Relaxed structures: P63/mmc Ti2AlN(0001) on P-31c Ti6O(0001)

3 cells of Ti2AlN(0001) on 1 of Ti6O(0001), with [01-10] along [11-20]; the film is strained by −1.1% and −1.1% in the plane and +0.7% along its normal. The learned potential PET-MAD placed the film on the substrate, for up to three pairs of terminations. DFT then relaxed up to 6 Å on each side of the interface, with the rest of the substrate held and the rest of the film rigid, and the same atoms of each slab alone.

The interface (6 Al, 6 N, 3 O and 30 Ti atoms), relaxed in r2SCAN+rVV10:
45
Lattice="5.0972 0 0 -2.5486 4.4143 0 0 0 40.32" pbc="T T F"
O 2.544 1.468 6.947
Ti 3.371 0.051 7.953
Ti 0.902 1.464 7.952
Ti 3.365 2.892 7.956
Ti -0.845 1.482 10.181
Ti 1.679 2.94 10.178
Ti -0.842 4.396 10.18
O -0.001 2.943 11.395
Ti 0.835 1.484 12.631
Ti -1.681 2.949 12.631
Ti 0.846 4.395 12.631
Ti 1.709 0.021 14.879
Ti 4.233 1.468 14.88
Ti 1.716 2.933 14.879
O 2.551 1.473 16.106
Ti 3.397 0.016 17.329
Ti 0.866 1.479 17.326
Ti 3.391 2.932 17.326
Ti -0.842 1.476 19.598
Ti 1.699 2.949 19.597
Ti -0.856 4.41 19.597
Ti 3.412 0.012 21.997
Ti 0.861 1.484 21.998
Ti -1.685 2.957 21.998
N 0.013 0.013 23.197
N 2.562 1.484 23.193
N 0.013 2.956 23.196
Ti 1.712 0.013 24.362
Ti -0.838 1.484 24.362
Ti 1.712 2.954 24.362
Al 3.413 0.017 26.6
Al 0.865 1.489 26.6
Al -1.684 2.96 26.6
Ti 1.715 0.015 28.814
Ti -0.834 1.487 28.814
Ti 1.715 2.958 28.814
N 0.016 0.015 29.99
N 2.565 1.486 29.99
N 0.016 2.958 29.99
Ti 3.416 0.013 31.168
Ti 0.868 1.485 31.168
Ti -1.681 2.956 31.168
Al 1.724 0.011 33.404
Al -0.825 1.482 33.404
Al 1.724 2.954 33.404

The strained slab of P63/mmc Ti2AlN(0001) alone (6 Al, 6 N and 12 Ti atoms), relaxed in r2SCAN+rVV10:
24
Lattice="5.0972 0 0 -2.5486 4.4143 0 0 0 25.6" pbc="T T F"
Ti 3.413 0.017 7.114
Ti 0.865 1.488 7.114
Ti -1.684 2.959 7.114
N 0.013 0.013 8.261
N 2.562 1.484 8.261
N 0.013 2.955 8.261
Ti 1.711 0.011 9.433
Ti -0.838 1.483 9.433
Ti 1.711 2.954 9.433
Al 3.411 0.016 11.683
Al 0.863 1.488 11.683
Al -1.686 2.959 11.683
Ti 1.713 0.014 13.897
Ti -0.836 1.486 13.897
Ti 1.713 2.957 13.897
N 0.014 0.014 15.072
N 2.563 1.485 15.072
N 0.014 2.957 15.072
Ti 3.414 0.012 16.251
Ti 0.866 1.484 16.251
Ti -1.683 2.955 16.251
Al 1.722 0.009 18.487
Al -0.827 1.481 18.487
Al 1.722 2.952 18.487

The interface (6 Al, 6 N, 3 O and 30 Ti atoms), relaxed in r2SCAN+rVV10:
45
Lattice="5.0972 0 0 -2.5486 4.4143 0 0 0 40.32" pbc="T T F"
Ti 0.836 1.463 7.451
Ti -1.696 2.943 7.452
Ti 0.849 4.397 7.451
Ti 1.709 0.014 9.646
Ti 4.223 1.467 9.643
Ti 1.707 2.921 9.646
O 2.548 1.472 10.855
Ti 3.394 0.019 12.089
Ti 0.868 1.465 12.089
Ti 3.383 2.93 12.089
Ti -0.835 1.484 14.335
Ti 1.681 2.949 14.335
Ti -0.846 4.395 14.335
O 0 2.943 15.564
Ti 0.837 1.491 16.796
Ti -1.676 2.961 16.796
Ti 0.847 4.387 16.798
Ti 1.706 0.025 19.035
Ti 4.234 1.464 19.033
Ti 1.712 2.933 19.039
O 2.554 1.476 20.263
Ti 3.394 0.022 21.532
Ti 0.876 1.476 21.532
Ti 3.396 2.928 21.532
N 1.708 0.008 22.723
N -0.848 1.475 22.723
N 1.709 2.941 22.722
Ti 0.007 0.004 23.873
Ti 2.555 1.474 23.894
Ti 0.007 2.947 23.876
Al 3.404 0.001 26.133
Al 0.856 1.472 26.133
Al -1.693 2.944 26.133
Ti 0.005 0.002 28.347
Ti 2.553 1.474 28.347
Ti 0.005 2.945 28.347
N 1.704 0.003 29.522
N -0.845 1.474 29.522
N 1.704 2.946 29.522
Ti 3.402 0.005 30.701
Ti 0.854 1.477 30.701
Ti -1.695 2.948 30.701
Al 0.005 0.013 32.936
Al 2.554 1.484 32.936
Al 0.005 2.955 32.936

The interface (6 Al, 6 N, 3 O and 30 Ti atoms), relaxed in r2SCAN+rVV10:
45
Lattice="5.0972 0 0 -2.5486 4.4143 0 0 0 40.32" pbc="T T F"
O 2.544 1.468 7.039
Ti 3.371 0.051 8.046
Ti 0.902 1.464 8.044
Ti 3.365 2.892 8.048
Ti -0.845 1.482 10.274
Ti 1.679 2.94 10.271
Ti -0.842 4.396 10.273
O -0.001 2.943 11.487
Ti 0.835 1.484 12.723
Ti -1.681 2.949 12.723
Ti 0.846 4.395 12.723
Ti 1.709 0.022 14.965
Ti 4.236 1.467 14.967
Ti 1.717 2.932 14.966
O 2.553 1.472 16.198
Ti 3.396 0.011 17.427
Ti 0.871 1.473 17.431
Ti 3.393 2.929 17.43
Ti -0.838 1.471 19.66
Ti 1.7 2.952 19.661
Ti -0.848 4.409 19.658
Al 0.007 0.002 21.962
Al 2.553 1.472 21.961
Al 0.005 2.945 21.962
Ti 1.704 0.001 24.212
Ti -0.845 1.471 24.211
Ti 1.703 2.942 24.211
N 0.851 1.467 25.377
N 3.4 2.938 25.376
N 0.851 4.409 25.376
Ti 2.549 1.464 26.562
Ti 0 2.935 26.562
Ti 2.549 4.407 26.562
Al 4.249 1.465 28.799
Al 1.7 2.937 28.799
Al -0.849 4.408 28.799
Ti 2.549 1.464 31.023
Ti 0 2.935 31.023
Ti 2.549 4.407 31.023
N 0.849 1.462 32.196
N 3.398 2.934 32.196
N 0.849 4.405 32.196
Ti 4.244 1.463 33.37
Ti 1.695 2.934 33.37
Ti -0.853 4.405 33.37

The strained slab of P63/mmc Ti2AlN(0001) alone (6 Al, 6 N and 12 Ti atoms), relaxed in r2SCAN+rVV10:
24
Lattice="5.0972 0 0 -2.5486 4.4143 0 0 0 25.6" pbc="T T F"
Al 2.551 1.463 7.087
Al 0.003 2.934 7.087
Al 2.551 4.406 7.087
Ti -0.846 1.466 9.321
Ti 1.702 2.937 9.321
Ti -0.846 4.409 9.321
N 0.854 1.467 10.511
N -1.695 2.939 10.511
N 0.854 4.41 10.511
Ti 2.554 1.47 11.684
Ti 0.005 2.942 11.684
Ti -2.543 4.413 11.684
Al -0.846 1.47 13.917
Al 1.703 2.942 13.917
Al -0.846 4.413 13.917
Ti 2.552 1.469 16.14
Ti 0.003 2.941 16.14
Ti -2.545 4.412 16.14
N 0.852 1.467 17.313
N -1.697 2.939 17.313
N 0.852 4.41 17.313
Ti 4.247 1.468 18.488
Ti 1.698 2.939 18.488
Ti -0.85 4.411 18.488
